Relaxed structures from a DFT study of these cases:
- the reaction OH* + aniline → NHPh* + H2O on amorphous HfO2 with 6.7 OH per nm²
- aniline adsorbed on amorphous HfO2 with 6.7 OH per nm²
- the reaction aniline → aniline* (which only swaps a proton with the surface) on amorphous HfO2 with 6.7 OH per nm²

They can include metastable forms and reference structures, such as a clean host or a free molecule. Learned potentials proposed many of the starting structures, and made any amorphous part.

A slab (C6H21Hf28NO63), relaxed in r2SCAN+rVV10 with the first 49 atoms held:
119
Lattice="11.0452 0 0 -0.3012 10.8186 0 0 0 32.5" pbc="T T F"
H 3.936 6.808 6
O 4.146 7.474 6.655
H 0.503 1.544 7.021
H 2.618 3.776 7.006
O 1.034 0.885 7.479
O 1.971 3.436 7.627
H 6.892 8.544 7.691
O 1.544 9.102 7.87
O 9.528 8.735 8.066
Hf 3.057 7.979 8.209
H 4.377 10.627 8.22
O 2.018 6.307 8.3
O 4.565 9.685 8.312
O 6.901 8.256 8.61
Hf -0.088 9.996 8.558
O 10.165 4.413 8.75
Hf 2.333 1.742 8.914
O 4.261 1.958 8.916
Hf 1.026 4.792 8.981
H 6.879 6.044 8.958
O 9.872 0.572 9.287
O 6.962 5.309 9.578
O 7.57 2.533 9.751
Hf 8.725 8.243 9.782
O 1.72 0.124 9.932
Hf 5.617 9.168 10.042
O 1.548 3.061 10.13
Hf 8.717 4.309 10.109
O 3.958 7.954 10.117
Hf 5.618 2.347 10.356
O 9.403 6.454 10.39
O 10.53 9.066 10.431
O 5.564 0.263 10.567
Hf 8.797 1.012 10.78
O 7.66 9.826 10.836
O 0.983 5.385 10.872
O 5.046 4.194 10.951
O 6.887 7.56 10.973
O 9.74 2.813 11.216
Hf 6.206 5.764 11.69
O 1.466 8.172 11.661
Hf 0.732 10.249 11.7
Hf -0.152 6.857 11.828
Hf 0.517 3.438 11.92
O 7.726 4.499 11.956
O 4.279 2.08 12.061
O 6.846 1.814 12.203
Hf 3.387 7.977 12.179
O 5.192 9.052 12.168
O 9.963 0.165 12.263
O 0.985 1.481 12.341
O 4.174 6.115 12.33
Hf 5.162 0.3 12.632
O 10.3 5.041 12.604
O 2.798 10.177 12.55
Hf 4.022 4 12.754
O 9.413 8.1 12.78
Hf 7.385 8.682 12.753
O 2.087 3.876 13.162
O 6.771 6.864 13.48
O 6.691 10.453 13.487
Hf 7.48 3.143 13.607
O 5.761 4.252 13.601
O 0.457 9.91 13.731
O 0.39 6.878 13.915
Hf 10.791 1.07 13.991
O 8.86 1.736 14.245
O -0.074 3.158 14.232
O 3.017 8.107 14.239
O 4.434 0.155 14.528
Hf 10.204 5.159 14.591
Hf 10.156 8.606 14.738
O 8.261 4.714 14.787
O 7.976 8.78 14.836
Hf 2.255 10.086 14.756
H 5.736 4.934 14.877
O 3.185 5.194 15.031
Hf 7.917 0.143 15.128
O 1.574 1.226 15.075
O 6.573 1.888 15.098
Hf 1.849 3.328 15.16
O 3.898 2.856 15.311
Hf 7.397 6.727 15.444
Hf 1.917 6.801 15.358
O 9.638 10.538 15.405
O 9.462 6.866 15.609
O 0.74 5.058 15.819
O 5.815 5.349 15.813
O 1 8.616 15.872
Hf 4.946 1.312 16.089
O 6.219 7.949 16.614
O 3.12 10.67 16.711
O 6.241 10.684 16.675
Hf 4.175 4.622 16.784
H 6.11 9.705 16.802
H 5.381 7.562 16.889
H 7.68 3.354 17.024
O 2.343 3.577 17.247
O 3.031 6.494 17.161
H 2.499 10.756 17.439
H 9.351 1.598 17.588
O 5.067 2.78 17.594
C 8.558 3.595 17.613
H 1.625 4.097 17.631
N 7.791 5.902 17.721
C 9.498 2.621 17.923
C 8.754 4.908 18.044
H 6.841 5.599 17.986
H 2.92 6.933 18.005
H 7.98 6.76 18.228
H 5.476 2.946 18.447
O 5.037 5.21 18.547
C 10.631 2.937 18.665
C 9.897 5.232 18.771
H 0.317 2.174 18.9
H 4.87 6.027 19.017
C 10.823 4.248 19.089
H 10.052 6.256 19.094
H 0.651 4.505 19.679

A slab (C6H21Hf28NO63), relaxed in r2SCAN+rVV10 with the first 49 atoms held:
119
Lattice="11.0452 0 0 -0.3012 10.8186 0 0 0 32.5" pbc="T T F"
H 3.936 6.808 6
O 4.146 7.474 6.655
H 0.503 1.544 7.021
H 2.618 3.776 7.006
O 1.034 0.885 7.479
O 1.971 3.436 7.627
H 6.892 8.544 7.691
O 1.544 9.102 7.87
O 9.528 8.735 8.066
Hf 3.057 7.979 8.209
H 4.377 10.627 8.22
O 2.018 6.307 8.3
O 4.565 9.685 8.312
O 6.901 8.256 8.61
Hf -0.088 9.996 8.558
O 10.165 4.413 8.75
Hf 2.333 1.742 8.914
O 4.261 1.958 8.916
Hf 1.026 4.792 8.981
H 6.879 6.044 8.958
O 9.872 0.572 9.287
O 6.962 5.309 9.578
O 7.57 2.533 9.751
Hf 8.725 8.243 9.782
O 1.72 0.124 9.932
Hf 5.617 9.168 10.042
O 1.548 3.061 10.13
Hf 8.717 4.309 10.109
O 3.958 7.954 10.117
Hf 5.618 2.347 10.356
O 9.403 6.454 10.39
O 10.53 9.066 10.431
O 5.564 0.263 10.567
Hf 8.797 1.012 10.78
O 7.66 9.826 10.836
O 0.983 5.385 10.872
O 5.046 4.194 10.951
O 6.887 7.56 10.973
O 9.74 2.813 11.216
Hf 6.206 5.764 11.69
O 1.466 8.172 11.661
Hf 0.732 10.249 11.7
Hf -0.152 6.857 11.828
Hf 0.517 3.438 11.92
O 7.726 4.499 11.956
O 4.279 2.08 12.061
O 6.846 1.814 12.203
Hf 3.387 7.977 12.179
O 5.192 9.052 12.168
O 9.96 0.164 12.253
O 0.987 1.481 12.342
O 4.175 6.113 12.335
O 2.793 10.166 12.539
Hf 5.173 0.3 12.638
O 10.293 5.039 12.584
Hf 4.026 3.992 12.774
O 9.398 8.09 12.793
Hf 7.371 8.713 12.763
O 2.081 3.895 13.16
O 6.728 6.895 13.474
O 6.68 10.465 13.539
Hf 7.479 3.12 13.617
O 5.777 4.241 13.608
O 0.45 9.899 13.719
O 0.387 6.868 13.916
Hf 10.777 1.059 13.973
O -0.087 3.157 14.216
O 8.855 1.717 14.284
O 3.009 8.115 14.25
O 4.39 0.188 14.505
Hf 10.22 5.154 14.565
Hf 10.152 8.582 14.739
Hf 2.24 10.081 14.744
O 8.278 4.705 14.786
H 5.798 4.86 14.918
O 7.942 8.76 14.862
O 3.195 5.227 15.025
O 1.532 1.232 15.089
O 6.564 1.878 15.132
Hf 1.851 3.324 15.149
Hf 7.916 0.147 15.229
O 3.876 2.866 15.227
Hf 7.418 6.69 15.381
Hf 1.915 6.806 15.382
O 9.654 10.496 15.367
O 9.463 6.829 15.63
O 0.73 5.041 15.823
O 5.878 5.306 15.837
O 0.977 8.62 15.863
Hf 4.895 1.343 16.068
O 6.075 10.615 16.647
O 3.082 10.687 16.694
H 9.928 3.248 16.839
Hf 4.177 4.7 16.795
H 5.927 9.676 16.86
O 6.654 7.612 16.989
H 9.827 0.824 17.195
O 2.359 3.569 17.231
O 2.917 6.459 17.192
H 2.47 10.745 17.432
N 8.856 0.936 17.47
O 5.034 2.84 17.577
H 1.688 4.133 17.633
H 6.063 7.09 17.556
C 9.233 3.322 17.669
H 9.48 5.434 17.907
H 8.588 0.145 18.046
H 3.142 6.933 17.995
C 8.599 2.166 18.119
H 5.77 2.912 18.196
C 8.977 4.544 18.271
O 4.928 5.59 18.456
H 5.685 5.194 18.898
C 7.707 2.243 19.188
C 8.084 4.627 19.337
H 7.225 1.341 19.552
C 7.456 3.472 19.794
H 7.893 5.582 19.811
H 6.773 3.52 20.635

A slab (C6H21Hf28NO63), relaxed in r2SCAN+rVV10 with the first 49 atoms held:
119
Lattice="11.0452 0 0 -0.3012 10.8186 0 0 0 32.5" pbc="T T F"
H 3.936 6.808 6
O 4.146 7.474 6.655
H 0.503 1.544 7.021
H 2.618 3.776 7.006
O 1.034 0.885 7.479
O 1.971 3.436 7.627
H 6.892 8.544 7.691
O 1.544 9.102 7.87
O 9.528 8.735 8.066
Hf 3.057 7.979 8.209
H 4.377 10.627 8.22
O 2.018 6.307 8.3
O 4.565 9.685 8.312
O 6.901 8.256 8.61
Hf -0.088 9.996 8.558
O 10.165 4.413 8.75
Hf 2.333 1.742 8.914
O 4.261 1.958 8.916
Hf 1.026 4.792 8.981
H 6.879 6.044 8.958
O 9.872 0.572 9.287
O 6.962 5.309 9.578
O 7.57 2.533 9.751
Hf 8.725 8.243 9.782
O 1.72 0.124 9.932
Hf 5.617 9.168 10.042
O 1.548 3.061 10.13
Hf 8.717 4.309 10.109
O 3.958 7.954 10.117
Hf 5.618 2.347 10.356
O 9.403 6.454 10.39
O 10.53 9.066 10.431
O 5.564 0.263 10.567
Hf 8.797 1.012 10.78
O 7.66 9.826 10.836
O 0.983 5.385 10.872
O 5.046 4.194 10.951
O 6.887 7.56 10.973
O 9.74 2.813 11.216
Hf 6.206 5.764 11.69
O 1.466 8.172 11.661
Hf 0.732 10.249 11.7
Hf -0.152 6.857 11.828
Hf 0.517 3.438 11.92
O 7.726 4.499 11.956
O 4.279 2.08 12.061
O 6.846 1.814 12.203
Hf 3.387 7.977 12.179
O 5.192 9.052 12.168
O 9.973 0.167 12.25
O 0.996 1.487 12.341
O 4.178 6.12 12.342
Hf 5.149 0.296 12.633
O 10.291 5.045 12.604
O 2.795 10.189 12.552
Hf 7.384 8.698 12.745
Hf 4.04 3.971 12.816
O 9.41 8.104 12.8
O 2.077 3.957 13.15
O 6.752 6.894 13.47
O 6.696 10.464 13.489
Hf 7.496 3.141 13.577
O 5.814 4.3 13.595
O 0.454 9.912 13.729
O 0.394 6.879 13.922
Hf 10.788 1.063 13.978
O 8.859 1.726 14.242
O -0.066 3.153 14.204
O 3.012 8.125 14.244
O 4.463 0.117 14.536
Hf 10.246 5.154 14.592
O 8.3 4.684 14.847
Hf 10.164 8.612 14.756
Hf 2.26 10.098 14.76
H 5.804 4.914 14.896
O 7.937 8.772 14.854
O 3.892 2.842 14.974
Hf 7.899 0.147 15.146
O 1.558 1.229 15.071
O 6.571 1.911 15.071
Hf 1.867 3.326 15.119
O 3.227 5.255 15.053
Hf 7.451 6.725 15.387
Hf 1.921 6.82 15.374
O 9.622 10.534 15.39
O 9.486 6.845 15.62
O 0.777 5.032 15.813
O 5.889 5.355 15.824
O 0.994 8.647 15.864
Hf 4.889 1.438 16.013
H 9.227 2.304 16.528
O 3.108 10.784 16.703
O 6.211 10.809 16.702
H 7.752 4.137 16.775
Hf 4.201 4.805 16.823
O 6.775 7.562 17.061
H 6.077 9.923 17.073
O 2.548 3.462 17.157
O 2.943 6.543 17.185
H 2.799 0.066 17.439
H 0.198 1.153 17.37
C 9.645 2.565 17.496
O 5.184 2.972 17.463
H 6.15 7.098 17.64
H 6.106 3.166 17.741
H 1.85 3.701 17.781
N 7.816 4.114 17.793
C 10.79 1.938 17.966
H 3.07 7.002 18.018
C 9.019 3.566 18.247
H 7.612 5.033 18.17
O 4.919 5.657 18.516
H 5.412 5.107 19.129
C 0.301 2.319 19.185
C 9.586 3.953 19.463
H 1.193 1.831 19.559
C 10.741 3.334 19.921
H 9.12 4.741 20.045
H 0.123 3.644 20.867

A slab (C6H21Hf28NO63), relaxed in r2SCAN+rVV10 with the first 49 atoms held:
119
Lattice="11.0452 0 0 -0.3012 10.8186 0 0 0 32.5" pbc="T T F"
H 3.936 6.808 6
O 4.146 7.474 6.655
H 0.503 1.544 7.021
H 2.618 3.776 7.006
O 1.034 0.885 7.479
O 1.971 3.436 7.627
H 6.892 8.544 7.691
O 1.544 9.102 7.87
O 9.528 8.735 8.066
Hf 3.057 7.979 8.209
H 4.377 10.627 8.22
O 2.018 6.307 8.3
O 4.565 9.685 8.312
O 6.901 8.256 8.61
Hf -0.088 9.996 8.558
O 10.165 4.413 8.75
Hf 2.333 1.742 8.914
O 4.261 1.958 8.916
Hf 1.026 4.792 8.981
H 6.879 6.044 8.958
O 9.872 0.572 9.287
O 6.962 5.309 9.578
O 7.57 2.533 9.751
Hf 8.725 8.243 9.782
O 1.72 0.124 9.932
Hf 5.617 9.168 10.042
O 1.548 3.061 10.13
Hf 8.717 4.309 10.109
O 3.958 7.954 10.117
Hf 5.618 2.347 10.356
O 9.403 6.454 10.39
O 10.53 9.066 10.431
O 5.564 0.263 10.567
Hf 8.797 1.012 10.78
O 7.66 9.826 10.836
O 0.983 5.385 10.872
O 5.046 4.194 10.951
O 6.887 7.56 10.973
O 9.74 2.813 11.216
Hf 6.206 5.764 11.69
O 1.466 8.172 11.661
Hf 0.732 10.249 11.7
Hf -0.152 6.857 11.828
Hf 0.517 3.438 11.92
O 7.726 4.499 11.956
O 4.279 2.08 12.061
O 6.846 1.814 12.203
Hf 3.387 7.977 12.179
O 5.192 9.052 12.168
O 9.969 0.161 12.245
O 0.984 1.483 12.337
O 4.175 6.113 12.33
O 2.794 10.166 12.541
Hf 5.176 0.299 12.636
O 10.294 5.037 12.594
Hf 4.027 4 12.768
O 9.402 8.091 12.798
Hf 7.375 8.715 12.763
O 2.085 3.879 13.163
O 6.739 6.889 13.475
O 6.682 10.466 13.532
Hf 7.478 3.119 13.608
O 5.776 4.253 13.605
O 0.449 9.897 13.721
O 0.394 6.863 13.918
Hf 10.782 1.059 13.974
O 8.852 1.717 14.232
O -0.079 3.153 14.234
O 3.018 8.108 14.246
O 4.398 0.163 14.511
Hf 10.227 5.149 14.578
Hf 10.154 8.587 14.748
Hf 2.236 10.077 14.748
O 8.292 4.672 14.83
H 5.812 4.861 14.912
O 7.941 8.758 14.863
O 3.201 5.21 15.01
O 1.568 1.232 15.057
O 6.546 1.885 15.116
Hf 7.934 0.152 15.222
Hf 1.858 3.32 15.151
O 3.9 2.872 15.271
Hf 7.424 6.697 15.381
Hf 1.926 6.805 15.375
O 9.646 10.507 15.353
O 9.461 6.827 15.624
O 0.742 5.039 15.83
O 5.896 5.293 15.841
O 0.986 8.612 15.859
Hf 4.896 1.307 16.062
O 6.098 10.598 16.648
O 3.063 10.68 16.702
Hf 4.194 4.668 16.773
H 8.691 2.45 16.872
H 5.963 9.653 16.85
O 6.627 7.63 16.971
N 8.531 1.501 17.196
O 2.969 6.446 17.168
O 2.359 3.6 17.25
H 2.398 10.75 17.395
H 6.043 7.111 17.544
H 10.892 2.677 17.596
O 5.04 2.766 17.626
H 1.705 4.224 17.591
H 7.66 1.486 17.717
C 9.621 0.989 17.96
C 10.815 1.69 18.044
H 3.178 6.904 17.985
H 8.282 9.986 18.446
O 4.911 5.491 18.489
C 9.209 10.544 18.54
H 4.978 2.732 18.582
C 0.86 1.133 18.704
H 1.781 1.703 18.753
H 5.675 5.122 18.936
C 10.299 9.992 19.193
C 0.456 10.691 19.278
H 10.213 9.004 19.627
H 1.302 10.254 19.795

A slab (C6H21Hf28NO63), relaxed in r2SCAN+rVV10 with the first 49 atoms held:
119
Lattice="11.0452 0 0 -0.3012 10.8186 0 0 0 32.5" pbc="T T F"
H 3.936 6.808 6
O 4.146 7.474 6.655
H 0.503 1.544 7.021
H 2.618 3.776 7.006
O 1.034 0.885 7.479
O 1.971 3.436 7.627
H 6.892 8.544 7.691
O 1.544 9.102 7.87
O 9.528 8.735 8.066
Hf 3.057 7.979 8.209
H 4.377 10.627 8.22
O 2.018 6.307 8.3
O 4.565 9.685 8.312
O 6.901 8.256 8.61
Hf -0.088 9.996 8.558
O 10.165 4.413 8.75
Hf 2.333 1.742 8.914
O 4.261 1.958 8.916
Hf 1.026 4.792 8.981
H 6.879 6.044 8.958
O 9.872 0.572 9.287
O 6.962 5.309 9.578
O 7.57 2.533 9.751
Hf 8.725 8.243 9.782
O 1.72 0.124 9.932
Hf 5.617 9.168 10.042
O 1.548 3.061 10.13
Hf 8.717 4.309 10.109
O 3.958 7.954 10.117
Hf 5.618 2.347 10.356
O 9.403 6.454 10.39
O 10.53 9.066 10.431
O 5.564 0.263 10.567
Hf 8.797 1.012 10.78
O 7.66 9.826 10.836
O 0.983 5.385 10.872
O 5.046 4.194 10.951
O 6.887 7.56 10.973
O 9.74 2.813 11.216
Hf 6.206 5.764 11.69
O 1.466 8.172 11.661
Hf 0.732 10.249 11.7
Hf -0.152 6.857 11.828
Hf 0.517 3.438 11.92
O 7.726 4.499 11.956
O 4.279 2.08 12.061
O 6.846 1.814 12.203
Hf 3.387 7.977 12.179
O 5.192 9.052 12.168
O 9.944 0.163 12.274
O 0.974 1.47 12.327
O 4.174 6.112 12.33
O 2.795 10.173 12.548
Hf 5.16 0.302 12.634
O 10.292 5.045 12.588
Hf 7.386 8.7 12.746
Hf 4.022 4.002 12.768
O 9.406 8.089 12.793
O 2.089 3.863 13.171
O 6.737 6.889 13.468
O 6.69 10.459 13.501
Hf 7.485 3.124 13.611
O 5.772 4.231 13.609
O 0.444 9.898 13.725
O 0.392 6.869 13.919
Hf 10.787 1.066 13.985
O -0.071 3.157 14.174
O 3.021 8.104 14.239
O 8.859 1.722 14.269
O 4.424 0.17 14.521
Hf 10.225 5.145 14.574
Hf 2.253 10.088 14.744
O 8.283 4.701 14.792
Hf 10.161 8.591 14.752
O 7.954 8.768 14.84
H 5.808 4.872 14.899
O 1.601 1.204 15.029
O 3.202 5.199 15.013
O 6.566 1.865 15.104
Hf 7.913 0.132 15.156
Hf 1.84 3.314 15.169
O 3.872 2.847 15.304
Hf 7.43 6.695 15.378
Hf 1.933 6.801 15.37
O 9.643 10.522 15.422
O 9.47 6.833 15.624
O 0.746 5.044 15.82
O 5.891 5.319 15.819
O 0.995 8.622 15.863
Hf 4.929 1.331 16.087
O 3.127 10.664 16.703
O 6.211 10.66 16.687
Hf 4.211 4.683 16.784
H 6.106 9.724 16.946
H 11.011 1.036 17
O 6.657 7.633 16.968
N 10.977 2.03 17.192
O 2.95 6.456 17.171
O 2.374 3.623 17.279
H 6.075 7.116 17.548
H 2.59 10.599 17.496
H 0.814 2.355 17.578
O 5.095 2.84 17.581
H 1.751 4.281 17.613
C 9.855 2.425 17.923
H 10.396 4.51 17.928
H 3.18 6.925 17.976
H 9.028 0.445 18.067
H 5.887 2.93 18.128
C 8.884 1.494 18.305
C 9.675 3.773 18.266
O 4.954 5.583 18.446
C 8.585 4.16 19.029
H 5.656 5.173 18.955
C 7.797 1.889 19.073
H 8.473 5.204 19.301
H 7.077 1.142 19.39
C 7.647 3.219 19.456
H 6.83 3.51 20.109

A slab (C6H21Hf28NO63), relaxed in r2SCAN+rVV10 with the first 49 atoms held:
119
Lattice="11.0452 0 0 -0.3012 10.8186 0 0 0 32.5" pbc="T T F"
H 3.936 6.808 6
O 4.146 7.474 6.655
H 0.503 1.544 7.021
H 2.618 3.776 7.006
O 1.034 0.885 7.479
O 1.971 3.436 7.627
H 6.892 8.544 7.691
O 1.544 9.102 7.87
O 9.528 8.735 8.066
Hf 3.057 7.979 8.209
H 4.377 10.627 8.22
O 2.018 6.307 8.3
O 4.565 9.685 8.312
O 6.901 8.256 8.61
Hf -0.088 9.996 8.558
O 10.165 4.413 8.75
Hf 2.333 1.742 8.914
O 4.261 1.958 8.916
Hf 1.026 4.792 8.981
H 6.879 6.044 8.958
O 9.872 0.572 9.287
O 6.962 5.309 9.578
O 7.57 2.533 9.751
Hf 8.725 8.243 9.782
O 1.72 0.124 9.932
Hf 5.617 9.168 10.042
O 1.548 3.061 10.13
Hf 8.717 4.309 10.109
O 3.958 7.954 10.117
Hf 5.618 2.347 10.356
O 9.403 6.454 10.39
O 10.53 9.066 10.431
O 5.564 0.263 10.567
Hf 8.797 1.012 10.78
O 7.66 9.826 10.836
O 0.983 5.385 10.872
O 5.046 4.194 10.951
O 6.887 7.56 10.973
O 9.74 2.813 11.216
Hf 6.206 5.764 11.69
O 1.466 8.172 11.661
Hf 0.732 10.249 11.7
Hf -0.152 6.857 11.828
Hf 0.517 3.438 11.92
O 7.726 4.499 11.956
O 4.279 2.08 12.061
O 6.846 1.814 12.203
Hf 3.387 7.977 12.179
O 5.192 9.052 12.168
O 9.967 0.173 12.26
O 0.995 1.489 12.346
O 4.181 6.121 12.343
Hf 5.146 0.295 12.632
O 10.289 5.044 12.606
O 2.793 10.192 12.554
Hf 7.384 8.697 12.741
Hf 4.042 3.969 12.817
O 9.411 8.105 12.791
O 2.078 3.973 13.147
O 6.752 6.891 13.47
O 6.698 10.468 13.47
Hf 7.498 3.142 13.573
O 5.816 4.299 13.598
O 0.454 9.916 13.731
O 0.394 6.881 13.921
Hf 10.79 1.068 13.992
O -0.063 3.156 14.21
O 3.01 8.122 14.243
O 8.861 1.736 14.267
O 4.478 0.081 14.543
Hf 10.243 5.156 14.594
Hf 10.159 8.613 14.747
O 7.938 8.777 14.838
Hf 2.257 10.092 14.766
O 3.885 2.823 14.94
O 8.3 4.679 14.856
H 5.813 4.887 14.92
Hf 7.9 0.142 15.125
O 1.558 1.233 15.079
O 6.555 1.907 15.05
Hf 1.873 3.331 15.115
O 3.241 5.256 15.071
Hf 7.443 6.71 15.381
Hf 1.921 6.818 15.375
O 9.618 10.533 15.397
O 9.479 6.853 15.606
O 0.781 5.034 15.805
O 5.904 5.328 15.846
O 0.995 8.644 15.864
Hf 4.872 1.439 15.991
H 7.812 3.524 16.648
O 6.56 0.034 16.731
O 3.1 10.795 16.704
Hf 4.207 4.823 16.85
O 6.748 7.604 17.018
H 6.132 9.966 17.106
O 2.531 3.486 17.155
O 2.918 6.542 17.204
H 2.766 0.13 17.41
H 8.025 2.091 17.459
O 5.143 2.966 17.463
N 7.977 3.098 17.561
H 6.151 7.125 17.617
H 1.823 3.833 17.719
H 6.071 3.079 17.762
H 8.485 5.665 17.938
H 3.07 7.039 18.01
C 9.126 3.623 18.178
C 9.272 5.008 18.296
O 4.94 5.713 18.507
H 10.014 1.713 18.612
C 10.117 2.79 18.702
C 10.401 5.548 18.89
H 10.504 6.625 18.947
H 5.58 5.256 19.058
C 0.182 3.337 19.334
C 0.34 4.718 19.419
H 0.936 2.678 19.75
H 1.212 5.14 19.904

A slab (C6H21Hf28NO63), relaxed in r2SCAN+rVV10 with the first 49 atoms held:
119
Lattice="11.0452 0 0 -0.3012 10.8186 0 0 0 32.5" pbc="T T F"
H 3.936 6.808 6
O 4.146 7.474 6.655
H 0.503 1.544 7.021
H 2.618 3.776 7.006
O 1.034 0.885 7.479
O 1.971 3.436 7.627
H 6.892 8.544 7.691
O 1.544 9.102 7.87
O 9.528 8.735 8.066
Hf 3.057 7.979 8.209
H 4.377 10.627 8.22
O 2.018 6.307 8.3
O 4.565 9.685 8.312
O 6.901 8.256 8.61
Hf -0.088 9.996 8.558
O 10.165 4.413 8.75
Hf 2.333 1.742 8.914
O 4.261 1.958 8.916
Hf 1.026 4.792 8.981
H 6.879 6.044 8.958
O 9.872 0.572 9.287
O 6.962 5.309 9.578
O 7.57 2.533 9.751
Hf 8.725 8.243 9.782
O 1.72 0.124 9.932
Hf 5.617 9.168 10.042
O 1.548 3.061 10.13
Hf 8.717 4.309 10.109
O 3.958 7.954 10.117
Hf 5.618 2.347 10.356
O 9.403 6.454 10.39
O 10.53 9.066 10.431
O 5.564 0.263 10.567
Hf 8.797 1.012 10.78
O 7.66 9.826 10.836
O 0.983 5.385 10.872
O 5.046 4.194 10.951
O 6.887 7.56 10.973
O 9.74 2.813 11.216
Hf 6.206 5.764 11.69
O 1.466 8.172 11.661
Hf 0.732 10.249 11.7
Hf -0.152 6.857 11.828
Hf 0.517 3.438 11.92
O 7.726 4.499 11.956
O 4.279 2.08 12.061
O 6.846 1.814 12.203
Hf 3.387 7.977 12.179
O 5.192 9.052 12.168
O 9.963 0.165 12.263
O 0.985 1.481 12.341
O 4.173 6.115 12.33
Hf 5.162 0.3 12.632
O 10.3 5.041 12.604
O 2.798 10.177 12.55
Hf 4.022 4 12.754
O 9.413 8.1 12.78
Hf 7.385 8.682 12.753
O 2.087 3.875 13.162
O 6.771 6.864 13.48
O 6.691 10.453 13.487
Hf 7.48 3.143 13.607
O 5.761 4.252 13.601
O 0.457 9.91 13.731
O 0.39 6.878 13.915
Hf 10.791 1.07 13.991
O 8.86 1.736 14.245
O -0.074 3.158 14.232
O 3.017 8.108 14.239
O 4.434 0.156 14.528
Hf 10.204 5.158 14.592
Hf 10.156 8.606 14.738
O 8.261 4.714 14.787
O 7.976 8.78 14.836
Hf 2.254 10.086 14.756
H 5.736 4.934 14.877
O 3.185 5.195 15.031
Hf 7.917 0.143 15.128
O 1.574 1.226 15.075
O 6.573 1.889 15.098
Hf 1.849 3.328 15.16
O 3.898 2.856 15.311
Hf 7.396 6.727 15.444
Hf 1.917 6.801 15.358
O 9.638 10.538 15.405
O 9.462 6.866 15.609
O 0.74 5.058 15.819
O 5.815 5.349 15.813
O 1 8.616 15.872
Hf 4.946 1.312 16.089
O 6.218 7.949 16.613
O 3.119 10.67 16.711
O 6.241 10.684 16.675
Hf 4.175 4.622 16.784
H 6.11 9.705 16.802
H 5.38 7.562 16.887
H 7.681 3.354 17.025
O 2.343 3.578 17.247
O 3.031 6.494 17.161
H 2.499 10.756 17.44
H 9.352 1.6 17.59
O 5.067 2.78 17.595
C 8.559 3.596 17.614
H 1.625 4.098 17.631
N 7.79 5.903 17.721
C 9.499 2.622 17.925
C 8.754 4.91 18.045
H 6.84 5.599 17.986
H 2.92 6.933 18.006
H 7.979 6.761 18.228
H 5.477 2.946 18.447
O 5.038 5.211 18.546
C 10.632 2.94 18.667
C 9.896 5.235 18.772
H 0.318 2.178 18.903
H 4.871 6.028 19.016
C 10.823 4.251 19.09
H 10.051 6.259 19.094
H 0.651 4.509 19.68

A slab (C6H19Hf28NO62), relaxed in r2SCAN+rVV10 with the first 49 atoms held:
116
Lattice="11.0452 0 0 -0.3012 10.8186 0 0 0 32.5" pbc="T T F"
H 3.936 6.808 6
O 4.147 7.473 6.655
H 0.503 1.544 7.021
H 2.618 3.776 7.005
O 1.034 0.885 7.479
O 1.971 3.436 7.627
H 6.892 8.544 7.691
O 1.544 9.102 7.869
O 9.528 8.735 8.066
Hf 3.057 7.979 8.209
H 4.377 10.627 8.22
O 2.018 6.307 8.3
O 4.565 9.685 8.312
O 6.901 8.257 8.61
Hf -0.088 9.996 8.559
O 10.165 4.413 8.75
Hf 2.333 1.742 8.914
O 4.261 1.958 8.916
Hf 1.026 4.792 8.981
H 6.879 6.044 8.958
O 9.872 0.572 9.287
O 6.962 5.309 9.578
O 7.571 2.533 9.751
Hf 8.725 8.243 9.782
O 1.72 0.124 9.932
Hf 5.617 9.168 10.042
O 1.548 3.061 10.13
Hf 8.717 4.309 10.109
O 3.958 7.954 10.117
Hf 5.618 2.347 10.356
O 9.403 6.454 10.389
O 10.53 9.066 10.431
O 5.564 0.263 10.567
Hf 8.797 1.012 10.78
O 7.66 9.826 10.836
O 0.983 5.385 10.872
O 5.046 4.194 10.951
O 6.887 7.56 10.973
O 9.74 2.813 11.216
Hf 6.206 5.764 11.69
O 1.466 8.172 11.661
Hf 0.733 10.249 11.7
Hf -0.152 6.857 11.828
Hf 0.517 3.438 11.92
O 7.726 4.499 11.956
O 4.279 2.079 12.061
O 6.846 1.814 12.203
Hf 3.387 7.977 12.179
O 5.192 9.052 12.168
O 9.956 0.174 12.261
O 0.986 1.481 12.34
O 4.169 6.115 12.334
Hf 5.174 0.305 12.644
O 10.286 5.039 12.582
O 2.79 10.184 12.552
Hf 4.033 3.99 12.783
O 9.399 8.101 12.806
Hf 7.374 8.678 12.761
O 2.083 3.922 13.155
O 6.746 6.871 13.467
O 6.707 10.447 13.509
Hf 7.467 3.129 13.603
O 5.783 4.287 13.611
O 0.445 9.904 13.725
O 0.4 6.861 13.9
Hf 10.773 1.064 13.981
O -0.076 3.152 14.195
O 3.005 8.116 14.244
O 8.847 1.734 14.305
O 4.445 0.094 14.536
Hf 10.236 5.138 14.565
Hf 10.154 8.606 14.748
O 8.287 4.696 14.822
Hf 2.245 10.087 14.754
H 5.73 4.971 14.919
O 7.907 8.725 14.9
O 6.5 1.861 14.982
O 1.55 1.228 15.07
Hf 1.853 3.324 15.135
O 3.19 5.236 15.051
Hf 7.897 0.138 15.175
O 3.879 2.874 15.158
Hf 7.489 6.64 15.386
Hf 1.908 6.807 15.358
O 9.612 10.517 15.365
O 9.511 6.824 15.593
O 0.741 5.03 15.815
O 5.826 5.403 15.843
O 0.973 8.627 15.862
Hf 4.891 1.377 16.036
O 3.085 10.742 16.706
O 6.544 0.112 16.766
Hf 4.16 4.719 16.827
O 2.367 3.553 17.215
O 2.925 6.512 17.184
H 2.748 0.072 17.41
N 7.016 7.252 17.356
H 9.386 8.462 17.436
O 5.052 2.857 17.513
H 6.228 10.26 17.469
H 1.672 4.087 17.617
H 6.202 6.773 17.732
H 2.905 7.009 18.002
C 8.634 8.92 18.068
C 7.366 8.308 18.155
H 5.503 2.991 18.35
O 4.847 5.256 18.622
H 9.939 10.475 18.716
C 8.955 10.033 18.828
C 6.463 8.859 19.095
H 5.479 8.408 19.194
H 4.69 5.937 19.273
C 8.044 10.574 19.732
C 6.803 9.961 19.871
H 8.601 0.625 20.323
H 6.081 10.353 20.578
